Relaxed point defects in C3OF2 (P21/c)

Each is one defect in a periodic cell, named by the atoms that it adds and removes. Nearby atoms may have rearranged, and its site needn't be the most stable one. Unless it was free, the lattice is the bulk crystal's, which may come from another functional.

One interstitial H atom (C96F64HO32, charge +1), loosely relaxed in r2SCAN+rVV10:
193
Lattice="-10.3818 0 -8.0067 2.6974 -10.321 -8.1985 -2.6974 -10.321 8.1985" pbc="T T T"
F -6.915 -11.18 -12.329
C -7.916 -12.043 -12.175
C -7.895 -6.911 -12.149
F -4.604 -9.477 -12.009
C -7.838 -13.107 -11.364
C -7.813 -7.973 -11.336
C -8.955 -14.059 -11.248
C -8.919 -8.938 -11.216
O -2.324 -9.897 -10.663
F -6.754 -13.376 -10.646
F -6.729 -8.229 -10.611
O -8.88 -15.061 -10.546
O -8.838 -9.936 -10.511
O -8.857 -4.766 -10.546
O -4.028 -12.473 -9.658
O -4.093 -7.359 -9.739
F -6.156 -10.802 -9.542
F -6.097 -5.534 -9.467
C -3.95 -11.475 -8.953
C -3.922 -6.389 -9.022
C -5.053 -15.671 -8.843
C -5.072 -10.522 -8.839
C -4.975 -5.368 -8.809
F -1.74 -12.048 -8.32
F -8.244 -6.88 -8.25
F -8.253 -17.215 -8.235
F -8.264 -12.066 -8.206
C -2.739 -11.19 -8.161
C -9.25 -16.353 -8.069
C -9.26 -11.2 -8.052
C 1.594 -9.466 -8.132
C -9.248 -6.025 -8.079
C -4.971 -14.606 -8.032
C -4.985 -9.445 -8.04
F 0.59 -8.609 -7.968
F -5.968 -13.742 -7.874
F -5.98 -8.577 -7.884
C -4.787 -4.344 -7.948
F -5.712 -3.434 -7.681
C -2.639 -15.274 -7.359
C -2.66 -10.119 -7.356
C -9.161 -15.288 -7.257
C -9.174 -10.128 -7.252
C -3.764 -9.152 -7.272
C -9.153 -4.946 -7.29
C -10.271 -19.502 -7.153
C -3.757 -14.323 -7.242
C -10.271 -3.998 -7.16
C -10.272 -14.334 -7.129
C -10.284 -9.168 -7.142
F -8.065 -20.179 -6.571
F -1.554 -15 -6.648
F -1.575 -9.837 -6.648
O -3.66 -8.107 -6.633
F -8.044 -4.652 -6.618
F -8.07 -15.021 -6.549
O -3.68 -13.321 -6.539
F -8.084 -9.853 -6.543
O -10.188 -2.993 -6.464
O -10.195 -18.504 -6.446
O -10.195 -13.339 -6.418
O -10.201 -8.163 -6.446
O 1.179 -10.752 -5.66
F -0.946 -12.43 -5.559
O -5.286 -5.547 -5.574
F -7.471 -17.579 -5.469
O -5.361 -15.876 -5.532
O -5.331 -10.768 -5.534
F -0.921 -7.339 -5.535
F -7.431 -7.205 -5.48
F -7.499 -2.093 -5.456
F -7.466 -12.442 -5.427
C 1.255 -11.756 -4.961
C -5.276 -16.893 -4.855
C -5.228 -6.551 -4.868
C 1.272 -6.637 -4.932
C -6.388 -17.857 -4.76
C 0.138 -12.706 -4.844
C -5.261 -11.767 -4.83
C 0.169 -7.603 -4.818
C -6.355 -7.49 -4.76
C -5.301 -1.423 -4.846
C -6.386 -12.714 -4.71
C -6.426 -2.361 -4.726
F -3.072 -16.31 -4.204
F -9.677 -11.179 -4.164
F -3.048 -11.202 -4.188
F -3.019 -5.984 -4.231
C -4.062 -17.184 -4.068
F -9.598 -16.361 -4.097
C -4.024 -6.846 -4.075
F -9.612 -6 -4.139
C -6.303 -18.934 -3.963
C 0.215 -13.771 -4.032
C -10.663 -12.051 -3.993
C -4.051 -12.056 -4.034
C 0.25 -8.664 -4.004
C -6.289 -8.563 -3.956
C -10.612 -6.861 -3.982
C -4.097 -1.698 -4.036
F -0.787 -14.63 -3.874
C -6.313 -13.773 -3.89
F -0.788 -4.377 -3.876
C -6.347 -3.435 -3.924
F -0.746 -9.529 -3.843
F -7.295 -9.415 -3.81
F -7.338 -4.306 -3.79
F -7.318 -14.63 -3.725
C -3.974 -18.266 -3.28
C -3.952 -7.914 -3.268
C -5.09 -19.22 -3.173
C -10.562 -13.105 -3.17
C -3.983 -13.118 -3.216
C -5.082 -8.859 -3.159
C -10.53 -7.93 -3.177
C -4.02 -2.766 -3.228
C -5.11 -14.053 -3.089
C -11.642 -8.887 -3.065
C -5.138 -3.725 -3.13
C -11.647 -14.085 -3.045
F -2.89 -18.543 -2.566
F -2.875 -8.198 -2.554
F -2.907 -13.392 -2.49
F -9.47 -13.348 -2.451
O -5.016 -9.861 -2.46
F -9.442 -8.205 -2.467
O -5.048 -4.74 -2.454
F -2.937 -3.046 -2.517
O -5.048 -15.039 -2.356
O -11.561 -9.897 -2.375
O -0.147 -2.156 -1.581
O -0.176 -17.635 -1.544
O -0.176 -12.489 -1.53
O -6.705 -7.298 -1.47
O -0.168 -7.323 -1.545
F -2.274 -0.48 -1.458
F -2.309 -15.963 -1.393
O -6.73 -12.49 -1.398
F -8.826 -10.763 -1.409
F -2.294 -10.795 -1.431
F -8.834 -5.622 -1.359
F -2.292 -5.635 -1.434
C -0.068 -1.158 -0.873
C -0.089 -16.636 -0.841
C -0.093 -11.483 -0.835
C -6.643 -11.445 -0.76
C -6.632 -6.3 -0.762
C -0.088 -6.319 -0.847
C -1.204 -15.683 -0.707
C -7.75 -10.48 -0.689
C -1.202 -10.522 -0.724
C -1.2 -5.362 -0.729
C -1.185 -0.208 -0.747
F -4.406 -17.419 -0.308
C -5.34 -16.53 -0.081
F -10.931 -12.057 -0.054
F -4.439 -12.028 -0.095
F -4.423 -6.883 -0.128
C -5.434 -11.144 0.026
C -5.42 -6.019 0.03
C -1.108 -14.614 0.095
C -11.933 -11.196 0.109
C -1.117 -9.451 0.077
C -7.676 -9.409 0.116
C -1.11 -4.289 0.07
F -2.117 -8.588 0.234
F -2.106 -3.424 0.227
F -2.109 -13.75 0.266
F -8.678 -8.553 0.264
C -5.178 -15.49 0.756
C -5.356 -10.077 0.831
C -6.23 -14.547 0.937
C -11.851 -10.132 0.919
C -6.478 -9.122 0.926
F -4.064 -15.244 1.445
F -4.288 -9.815 1.569
O -6.41 -8.129 1.638
O -6.068 -13.523 1.717
H -5.154 -13.484 2.094
O -1.604 -10.798 2.511
O -1.522 -5.574 2.535
O -1.513 -15.948 2.575
F -3.696 -12.538 2.626
O -8.04 -10.775 2.601
F -3.648 -7.258 2.643
C -1.498 -11.791 3.217
C -1.444 -6.576 3.235
C -2.58 -12.777 3.351
C -2.559 -7.531 3.352
F -5.783 -11.169 3.99
C -2.491 -13.829 4.168
C -2.475 -8.6 4.156
F -3.475 -9.465 4.312

B in place of one C atom (BC47F32O16, charge -1), loosely relaxed in r2SCAN+rVV10:
96
Lattice="0 10.321 0 -3.8422 5.1605 -8.1026 -13.0792 0 0.1918" pbc="T T T"
C -4.995 11.258 -8.079
C -4.968 6.051 -8.045
F -6.04 6.859 -7.956
C -11.507 6.032 -7.931
C -11.485 11.189 -7.944
F -6.034 12.081 -7.929
F -12.492 6.91 -7.782
F -12.478 12.057 -7.788
C -9.191 5.346 -7.251
C -9.172 10.504 -7.264
C -3.788 11.588 -7.316
C -3.788 6.366 -7.249
C -15.742 10.661 -7.223
B -15.621 5.358 -7.13
C -10.296 6.31 -7.139
C -10.276 11.469 -7.149
O -3.745 12.604 -6.612
F -8.108 5.612 -6.532
O -10.206 7.322 -6.453
O -3.776 7.388 -6.549
F -8.089 10.772 -6.545
F -14.649 10.941 -6.511
O -10.191 12.476 -6.456
F -14.531 5.66 -6.421
O -5.334 4.733 -5.534
F -7.481 8.193 -5.504
O -11.893 9.879 -5.482
O -5.395 9.925 -5.544
F -7.455 13.361 -5.47
O -11.837 4.724 -5.436
F -14.04 8.239 -5.318
F -13.984 13.381 -5.327
C -5.255 3.713 -4.862
C -5.29 8.894 -4.892
C -6.393 7.922 -4.792
C -11.828 8.891 -4.757
C -6.371 13.081 -4.756
C -11.783 3.726 -4.72
C -12.949 7.953 -4.617
C -12.902 13.106 -4.606
F -3.043 4.273 -4.221
F -9.599 9.453 -4.156
F -3.086 9.478 -4.241
C -4.046 3.415 -4.073
F -9.565 4.277 -4.081
C -4.08 8.609 -4.1
C -6.313 6.864 -3.976
C -10.613 8.608 -3.974
C -10.584 3.432 -3.924
C -6.305 12.022 -3.938
F -7.318 6.005 -3.814
C -12.864 6.887 -3.809
F -7.32 11.177 -3.772
C -12.831 12.029 -3.807
F -13.838 11.168 -3.679
F -13.863 6.028 -3.643
C -3.974 2.344 -3.269
C -4 7.542 -3.293
C -5.11 6.585 -3.176
C -10.535 7.549 -3.158
C -10.518 2.363 -3.117
C -5.098 11.728 -3.148
C -11.645 6.592 -3.035
C -11.622 11.722 -3.03
F -2.891 2.059 -2.558
F -2.92 7.274 -2.571
O -5.037 5.59 -2.462
F -9.438 7.269 -2.463
F -9.429 2.086 -2.404
O -11.541 5.564 -2.378
O -11.521 10.676 -2.391
O -5.037 10.727 -2.44
O -6.704 2.998 -1.459
O -6.721 8.164 -1.462
F -8.817 4.693 -1.362
F -2.333 4.671 -1.402
O -13.315 8.105 -1.382
F -2.26 9.805 -1.395
O -13.233 3.03 -1.338
F -8.837 9.848 -1.344
C -6.623 4.004 -0.762
C -6.642 9.165 -0.758
C -1.223 4.98 -0.723
C -13.129 9.103 -0.653
C -1.16 10.098 -0.701
C -13.184 4.052 -0.647
C -7.731 4.963 -0.649
C -7.753 10.123 -0.631
F -4.42 3.407 -0.125
F -10.961 8.414 -0.126
F -4.437 8.584 -0.13
F -10.965 3.534 0.026
C -5.411 4.278 0.03
C -5.433 9.447 0.036
C -11.986 4.388 0.129
C -11.944 9.329 0.083

B in place of one C atom (BC47F32O16, charge +1), loosely relaxed in r2SCAN+rVV10:
96
Lattice="0 10.321 0 -3.8422 5.1605 -8.1026 -13.0792 0 0.1918" pbc="T T T"
C -11.484 5.978 -7.96
F -5.952 12.24 -7.984
C -4.885 6.033 -7.898
C -11.433 11.219 -7.853
F -12.509 6.812 -7.831
F -5.83 6.927 -7.636
F -12.429 12.074 -7.635
C -9.161 5.365 -7.256
C -9.071 10.558 -7.294
C -3.787 11.547 -7.304
C -10.29 6.301 -7.163
C -15.79 10.541 -7.198
C -15.684 5.202 -7.079
C -3.7 6.098 -7.089
C -10.184 11.509 -7.12
F -8.071 5.678 -6.555
F -7.953 10.816 -6.621
O -3.661 12.565 -6.63
O -10.241 7.314 -6.474
F -14.702 10.774 -6.482
F -14.597 5.406 -6.354
O -10.084 12.501 -6.41
O -3.584 7.077 -6.258
F -13.517 8.148 -5.812
O -5.342 4.754 -5.59
O -11.963 4.608 -5.487
F -7.876 8.165 -5.362
O -11.62 9.992 -5.373
F -14.047 13.19 -5.352
F -7.452 13.403 -5.425
B -3.448 7.734 -5.058
O -5.44 9.711 -5.077
F -2.571 8.698 -5.002
C -5.244 3.756 -4.872
C -12.631 7.935 -4.854
C -11.865 3.63 -4.758
C -11.561 8.938 -4.751
C -6.822 7.786 -4.677
C -6.361 13.142 -4.716
C -5.618 8.605 -4.601
C -12.965 12.976 -4.616
F -3.015 4.346 -4.334
C -4.018 3.495 -4.109
F -9.672 4.268 -4.129
C -10.654 3.395 -3.951
C -6.663 6.634 -3.983
C -12.72 6.931 -3.97
F -13.779 6.121 -3.899
C -4.52 7.74 -3.893
C -6.288 12.119 -3.85
F -7.546 5.681 -3.808
C -10.452 8.65 -3.831
F -9.47 9.543 -3.834
C -12.871 11.951 -3.756
F -13.848 11.063 -3.581
F -7.301 11.296 -3.631
C -5.323 6.544 -3.393
C -3.937 2.476 -3.243
C -10.562 2.368 -3.093
C -11.609 6.626 -3.054
C -10.454 7.547 -3.065
C -5.066 11.859 -3.057
C -11.674 11.743 -2.925
F -3.94 8.396 -2.819
O -4.945 5.692 -2.615
F -2.847 2.235 -2.53
F -9.485 2.147 -2.353
O -11.628 5.631 -2.339
F -9.446 7.231 -2.261
O -4.984 10.912 -2.294
O -11.599 10.807 -2.131
F -2.336 4.905 -1.583
O -6.699 3.063 -1.454
O -13.308 8.26 -1.469
O -13.419 3.051 -1.353
O -6.616 8.123 -1.447
F -2.259 10.067 -1.433
F -8.795 9.736 -1.316
F -8.842 4.698 -1.188
C -1.271 5.103 -0.825
C -13.288 4.077 -0.699
C -6.594 4.054 -0.74
C -6.564 9.123 -0.74
C -13.177 9.211 -0.72
C -1.175 10.216 -0.718
C -7.713 4.991 -0.551
C -7.703 10.048 -0.631
F -4.354 3.469 -0.198
F -10.968 8.544 -0.146
F -4.343 8.607 -0.061
F -11.13 3.382 -0.012
C -5.348 4.336 -0.003
C -1.159 6.158 0
C -12.077 4.308 0.109
C -11.943 9.383 0.098
C -5.367 9.439 0.064

B in place of one C atom (BC47F32O16, atomic moments summing to 0.7 μB), loosely relaxed in r2SCAN+rVV10:
96
Lattice="0 10.321 0 -3.8422 5.1605 -8.1026 -13.0792 0 0.1918" pbc="T T T"
C -11.48 5.992 -7.97
F -6.008 12.159 -7.956
C -4.82 6.01 -7.866
F -12.491 6.843 -7.853
C -11.43 11.237 -7.855
F -5.795 6.909 -7.654
F -12.42 12.094 -7.631
C -9.169 5.355 -7.25
C -9.075 10.554 -7.287
C -3.825 11.518 -7.278
C -10.286 6.304 -7.17
C -15.795 10.561 -7.224
C -15.657 5.228 -7.112
C -3.633 6.141 -7.119
C -10.182 11.511 -7.116
F -7.965 10.799 -6.598
F -8.081 5.66 -6.545
O -10.231 7.323 -6.488
F -14.701 10.81 -6.514
O -3.749 12.497 -6.541
F -14.523 5.429 -6.436
O -10.078 12.501 -6.405
O -3.446 7.197 -6.324
F -13.505 8.182 -5.819
O -11.948 4.66 -5.493
O -5.41 4.771 -5.483
F -7.87 8.166 -5.413
O -11.574 9.984 -5.4
F -14.044 13.248 -5.366
F -7.486 13.37 -5.375
B -3.41 7.755 -5.097
O -5.443 9.719 -5.117
F -2.539 8.728 -4.925
C -11.865 3.68 -4.763
C -5.283 3.745 -4.819
C -12.64 7.967 -4.842
C -6.817 7.791 -4.722
C -11.551 8.947 -4.748
C -6.384 13.105 -4.682
C -5.612 8.608 -4.649
C -12.957 13.022 -4.639
F -3.046 4.327 -4.294
C -4.045 3.474 -4.073
F -9.68 4.327 -4.111
C -6.663 6.654 -4.005
C -12.751 6.97 -3.953
C -10.661 3.445 -3.949
F -13.807 6.159 -3.899
C -4.518 7.753 -3.944
F -7.561 5.72 -3.793
C -10.457 8.652 -3.815
F -9.449 9.517 -3.836
C -12.852 11.97 -3.815
C -6.296 12.072 -3.835
F -13.822 11.072 -3.671
F -7.306 11.239 -3.613
C -5.318 6.565 -3.424
C -3.949 2.434 -3.234
C -10.561 2.402 -3.114
C -11.644 6.65 -3.035
C -10.487 7.568 -3.028
C -11.647 11.738 -2.997
C -5.076 11.822 -3.04
F -3.969 8.417 -2.852
O -4.955 5.738 -2.613
F -2.847 2.176 -2.544
F -9.478 2.173 -2.383
O -11.647 5.623 -2.368
O -11.545 10.751 -2.282
O -5.002 10.886 -2.262
F -9.488 7.241 -2.217
F -2.354 4.842 -1.567
O -6.713 3.078 -1.458
O -13.363 3.064 -1.415
O -6.643 8.115 -1.428
O -13.3 8.16 -1.406
F -8.806 9.749 -1.314
F -2.262 9.986 -1.317
F -8.838 4.731 -1.203
C -1.283 5.052 -0.809
C -13.273 4.07 -0.722
C -6.599 4.07 -0.748
C -6.582 9.122 -0.731
C -7.71 5.015 -0.56
C -13.171 9.138 -0.641
C -7.712 10.057 -0.63
C -1.134 10.129 -0.634
F -4.37 3.464 -0.198
F -11.079 3.446 -0.073
F -10.971 8.472 -0.066
C -5.354 4.341 -0.005
C -1.189 6.107 0.017
F -4.37 8.582 -0.046
C -12.059 4.333 0.074
C -11.962 9.341 0.131
C -5.382 9.427 0.073

P in place of one O atom (C48F32O15P, charge -1), loosely relaxed in r2SCAN+rVV10:
96
Lattice="0 10.321 0 -3.8422 5.1605 -8.1026 -13.0792 0 0.1918" pbc="T T T"
C -4.909 6.056 -8.082
F -5.865 6.972 -7.969
F -8.181 8.681 -7.974
C -9.248 9.485 -7.985
C -4.893 11.027 -8.036
F -5.97 11.797 -7.952
C -11.554 6.063 -7.904
C -15.565 9.501 -7.852
F -12.557 6.922 -7.737
C -9.2 5.437 -7.31
C -3.705 6.296 -7.265
C -15.717 5.283 -7.152
C -10.324 6.369 -7.156
C -9.302 10.591 -7.199
C -3.759 11.411 -7.174
C -10.446 11.487 -7.21
C -15.641 10.552 -7.025
F -8.08 5.741 -6.659
O -3.581 7.312 -6.595
O -3.777 12.438 -6.51
O -10.488 12.516 -6.515
F -14.63 5.524 -6.429
O -10.252 7.359 -6.435
F -8.294 10.899 -6.383
F -14.63 10.91 -6.249
O -5.397 4.71 -5.689
O -5.566 9.992 -5.661
O -12.006 9.874 -5.458
O -11.934 4.717 -5.425
F -7.585 13.434 -5.443
F -14.094 8.153 -5.27
F -7.603 8.189 -5.33
F -14.043 13.354 -5.331
C -5.368 3.766 -4.901
C -5.408 8.999 -4.928
C -11.833 3.693 -4.76
C -11.886 8.877 -4.759
C -6.437 7.999 -4.704
C -6.496 13.179 -4.717
C -12.975 7.897 -4.604
C -12.95 13.063 -4.637
F -3.092 4.237 -4.358
F -3.186 9.663 -4.412
C -4.173 8.772 -4.216
F -9.682 9.512 -4.164
C -4.159 3.466 -4.11
F -9.625 4.282 -4.149
C -10.61 3.406 -3.991
C -10.651 8.622 -3.996
C -6.242 6.925 -3.903
C -6.418 12.116 -3.896
C -12.846 6.831 -3.804
C -12.862 12.003 -3.823
F -7.233 6.032 -3.739
F -7.427 11.266 -3.739
F -13.823 5.949 -3.617
F -13.866 11.15 -3.633
C -3.996 7.705 -3.413
C -4.075 2.386 -3.307
C -10.531 2.347 -3.172
C -5.021 6.719 -3.194
C -10.513 7.549 -3.204
C -11.605 6.578 -3.05
C -11.642 11.711 -3.053
C -5.2 11.787 -3.138
F -2.813 7.53 -2.798
F -2.952 2.092 -2.656
F -9.396 7.295 -2.538
O -5.105 10.761 -2.469
F -9.462 2.089 -2.43
O -11.563 10.706 -2.355
O -11.489 5.585 -2.339
P -4.637 5.484 -2.099
F -8.603 4.594 -1.665
F -1.936 4.442 -1.581
F -2.278 9.903 -1.489
O -6.793 8.182 -1.412
O -6.52 2.822 -1.347
O -12.836 2.938 -1.278
O -13.306 8.12 -1.335
F -8.937 9.832 -1.226
C -7.587 4.905 -0.861
C -6.458 3.968 -0.842
C -0.962 4.814 -0.757
C -1.189 10.138 -0.766
C -13.199 9.131 -0.65
C -6.706 9.184 -0.713
C -12.857 3.957 -0.595
C -7.819 10.127 -0.563
F -4.474 8.636 -0.128
C -7.675 5.954 -0.01
F -11.025 8.462 0.023
C -5.475 9.496 0.036
F -10.636 3.587 0.137
F -8.783 6.707 0.051
C -11.988 9.372 0.155

P in place of one O atom (C48F32O15P, charge +1), loosely relaxed in r2SCAN+rVV10:
96
Lattice="0 10.321 0 -3.8422 5.1605 -8.1026 -13.0792 0 0.1918" pbc="T T T"
C -11.555 5.91 -7.988
F -5.855 7.08 -8.036
C -4.843 11.025 -7.945
C -11.614 11.17 -7.913
F -5.951 11.757 -7.89
C -15.838 14.606 -7.922
F -12.567 6.753 -7.831
F -12.614 12.028 -7.783
F -14.396 8.785 -7.735
C -15.483 9.539 -7.688
C -9.194 5.316 -7.353
C -3.726 6.368 -7.255
C -10.333 6.246 -7.23
C -9.29 10.497 -7.198
C -15.725 5.369 -7.139
C -10.413 11.457 -7.108
C -3.757 11.406 -7.022
C -15.603 10.602 -6.876
F -8.089 5.641 -6.69
O -10.261 7.275 -6.57
O -3.664 7.327 -6.494
F -8.232 10.762 -6.457
F -14.663 5.601 -6.379
O -10.317 12.475 -6.437
O -3.876 12.35 -6.248
F -14.633 10.979 -6.06
O -5.436 4.638 -5.909
O -5.695 9.935 -5.58
F -7.599 13.355 -5.64
O -12.012 9.841 -5.456
O -11.804 4.763 -5.376
F -7.592 7.993 -5.426
F -13.951 13.459 -5.263
C -5.457 3.802 -5.035
F -14.182 8.24 -5.045
C -5.475 8.931 -4.904
C -6.55 13.16 -4.871
C -6.436 7.82 -4.817
C -11.731 3.749 -4.691
C -11.898 8.862 -4.726
F -3.113 4.086 -4.603
C -12.869 13.142 -4.565
C -13.02 7.94 -4.474
F -9.633 9.418 -4.292
F -3.354 9.761 -4.223
F -9.498 4.271 -4.075
C -6.15 6.7 -4.114
C -4.261 8.797 -4.104
C -4.314 3.745 -4.019
F -7.05 5.715 -3.961
C -10.623 8.564 -4.045
C -6.504 12.123 -3.998
C -10.518 3.431 -3.918
F -7.498 11.271 -3.883
C -12.81 12.076 -3.755
C -12.869 6.862 -3.691
F -13.842 11.258 -3.55
F -13.862 6.01 -3.447
C -4.917 6.565 -3.415
C -4.238 2.502 -3.314
C -10.472 7.491 -3.255
C -4.047 7.711 -3.338
C -5.335 11.846 -3.176
C -10.457 2.357 -3.117
C -11.595 6.57 -3.006
C -11.584 11.734 -3.012
F -3.113 2.186 -2.76
F -9.317 7.193 -2.671
P -4.223 5.218 -2.627
F -2.924 7.572 -2.621
O -5.208 10.849 -2.479
F -9.382 2.066 -2.394
O -11.504 10.701 -2.358
O -11.48 5.597 -2.271
O -6.701 3.103 -1.57
F -2.242 10.029 -1.563
O -6.692 8.054 -1.5
F -1.842 4.377 -1.45
F -8.862 4.703 -1.419
F -8.869 9.677 -1.368
O -13.34 8.16 -1.263
O -12.68 2.964 -1.16
C -6.686 4.036 -0.765
C -6.641 9.062 -0.803
C -1.16 10.251 -0.824
C -7.781 9.987 -0.676
C -0.871 4.799 -0.642
C -7.821 4.956 -0.643
C -13.198 9.206 -0.642
C -12.739 3.973 -0.47
F -4.4 8.559 -0.209
F -4.491 3.423 -0.074
C -1.045 1.007 -0.036
C -5.425 9.392 -0.035
C -5.503 4.283 0.074
F -11.05 8.515 0.098

P in place of one O atom (C48F32O15P, atomic moments summing to 0.5 μB), loosely relaxed in r2SCAN+rVV10:
96
Lattice="0 10.321 0 -3.8422 5.1605 -8.1026 -13.0792 0 0.1918" pbc="T T T"
C -4.922 6.066 -8.083
F -8.281 8.596 -7.968
C -11.596 11.126 -7.958
F -6.006 11.845 -8.013
C -11.537 6.024 -7.885
F -5.898 6.96 -7.948
C -9.324 9.415 -7.872
C -15.642 9.484 -7.89
F -12.62 11.966 -7.899
F -12.525 6.896 -7.71
C -9.195 5.347 -7.263
C -3.712 6.317 -7.28
C -3.78 11.449 -7.261
C -15.704 5.328 -7.179
C -10.313 6.291 -7.11
C -9.32 10.508 -7.089
C -15.68 10.568 -7.102
C -10.448 11.452 -7.096
F -8.09 5.632 -6.586
O -3.605 7.329 -6.598
O -3.784 12.485 -6.609
F -14.618 5.579 -6.457
O -10.41 12.493 -6.45
O -10.228 7.283 -6.395
F -8.279 10.84 -6.344
F -14.654 10.928 -6.343
O -5.403 4.684 -5.692
O -5.566 10.035 -5.694
O -12.003 9.85 -5.464
F -7.574 13.389 -5.473
O -11.883 4.751 -5.398
F -7.564 8.195 -5.361
F -13.99 13.384 -5.344
F -14.104 8.155 -5.235
C -5.341 3.702 -4.965
C -5.373 9.045 -4.975
C -6.392 8.027 -4.75
C -6.476 13.11 -4.778
C -11.801 3.732 -4.722
C -11.889 8.866 -4.742
C -12.983 7.897 -4.571
C -12.913 13.095 -4.624
F -3.165 9.793 -4.49
F -3.068 4.194 -4.433
C -4.108 8.867 -4.282
C -4.11 3.395 -4.204
F -9.674 9.502 -4.183
F -9.593 4.297 -4.081
C -10.648 8.619 -3.987
C -6.404 12.056 -3.95
C -10.593 3.433 -3.934
C -6.156 6.974 -3.941
C -12.845 6.83 -3.773
F -7.418 11.222 -3.755
C -12.841 12.02 -3.828
F -7.115 6.059 -3.721
F -13.844 11.162 -3.673
F -13.815 5.94 -3.584
C -3.9 7.798 -3.492
C -4.034 2.34 -3.374
C -4.906 6.805 -3.267
C -10.513 7.553 -3.187
C -5.178 11.753 -3.193
C -10.519 2.358 -3.136
C -11.602 6.578 -3.02
C -11.63 11.718 -3.044
F -2.722 7.618 -2.88
F -2.934 2.058 -2.689
F -9.391 7.295 -2.529
O -5.104 10.762 -2.476
F -9.445 2.076 -2.408
O -11.551 10.697 -2.372
O -11.482 5.587 -2.31
P -4.621 5.552 -2.2
F -2.048 4.441 -1.56
F -8.759 4.602 -1.468
F -2.287 9.897 -1.474
O -6.796 8.139 -1.4
O -12.939 2.922 -1.303
O -6.641 2.911 -1.317
O -13.29 8.143 -1.347
F -8.89 9.852 -1.286
C -1.035 4.825 -0.783
C -1.19 10.149 -0.769
C -7.751 4.888 -0.657
C -13.184 9.158 -0.669
C -6.69 9.153 -0.724
C -12.943 3.946 -0.628
C -6.63 3.937 -0.644
C -7.791 10.121 -0.591
F -4.463 8.573 -0.142
C -1.091 5.905 0.005
F -10.994 8.525 -0.015
C -5.458 9.438 0.037
F -10.736 3.534 0.124
C -11.969 9.418 0.125

Si in place of one O atom (C48F32O15Si, charge -2), loosely relaxed in r2SCAN+rVV10:
96
Lattice="0 10.321 0 -3.8422 5.1605 -8.1026 -13.0792 0 0.1918" pbc="T T T"
F -5.93 6.858 -8.063
C -9.238 14.737 -7.988
C -11.455 6.143 -7.905
C -15.712 9.387 -7.923
C -4.947 11.004 -7.93
F -12.465 7.013 -7.784
C -11.52 11.458 -7.844
F -5.992 11.816 -7.79
F -12.634 12.189 -7.709
C -9.132 5.547 -7.266
C -3.758 6.25 -7.333
C -15.752 5.265 -7.195
C -10.232 6.491 -7.174
C -15.696 10.422 -7.07
C -9.302 10.924 -7.09
C -3.766 11.319 -7.113
C -10.399 11.825 -7.033
O -3.668 7.284 -6.672
F -8.012 5.848 -6.6
F -14.655 5.547 -6.495
O -10.165 7.548 -6.536
O -3.705 12.325 -6.41
O -10.4 12.903 -6.36
F -14.625 10.716 -6.339
F -8.286 11.059 -6.23
O -5.365 4.48 -5.79
O -11.999 9.867 -5.47
O -5.411 9.883 -5.509
O -11.888 4.783 -5.362
F -14.023 8.06 -5.387
F -13.926 13.307 -5.396
F -7.625 13.356 -5.38
F -7.632 8.299 -5.246
C -5.369 3.571 -4.97
C -5.359 8.833 -4.816
C -11.873 8.868 -4.776
C -6.49 13.01 -4.76
C -11.767 3.731 -4.743
C -12.934 7.859 -4.653
C -12.847 13.062 -4.661
C -6.483 7.957 -4.638
F -3.052 4 -4.47
F -3.081 9.184 -4.24
F -9.585 4.339 -4.057
C -4.173 8.403 -4.135
F -9.706 9.559 -4.113
C -4.208 3.414 -3.966
C -10.656 8.645 -3.974
C -6.372 11.907 -3.992
C -10.566 3.454 -3.932
C -6.403 6.792 -3.931
F -7.485 5.982 -3.847
C -12.817 6.818 -3.817
F -7.413 11.116 -3.765
C -12.766 12.016 -3.826
F -13.777 5.914 -3.653
F -13.766 11.148 -3.668
C -4.049 12.406 -3.458
C -4.116 7.23 -3.438
C -5.211 6.354 -3.336
C -5.134 11.531 -3.269
C -10.489 2.403 -3.103
C -10.53 7.602 -3.142
C -11.599 6.603 -3.015
C -11.577 11.755 -3.003
F -2.95 6.88 -2.835
F -2.943 1.884 -2.714
Si -4.948 4.701 -2.67
O -5.132 10.523 -2.526
F -9.403 2.175 -2.356
F -9.443 7.416 -2.403
O -11.487 5.62 -2.292
O -11.506 10.753 -2.292
O -6.217 3.856 -2.005
F -2.149 4.551 -1.489
F -8.679 5.025 -1.466
F -2.29 9.726 -1.506
O -13.089 2.926 -1.359
O -13.292 7.986 -1.297
O -6.693 8.194 -1.296
F -8.851 9.855 -1.153
C -6.448 4.576 -0.841
C -1.205 10.012 -0.791
C -1.105 4.82 -0.694
C -7.633 5.281 -0.664
C -13.049 3.916 -0.627
C -13.205 9.027 -0.64
C -6.613 9.222 -0.63
C -7.726 10.17 -0.511
C -1.104 0.804 -0.045
F -10.816 3.431 -0.004
F -4.335 3.926 0.037
F -11.018 8.438 0.043
F -4.386 8.72 0.002
C -5.4 4.768 0.075
C -12.011 9.321 0.153
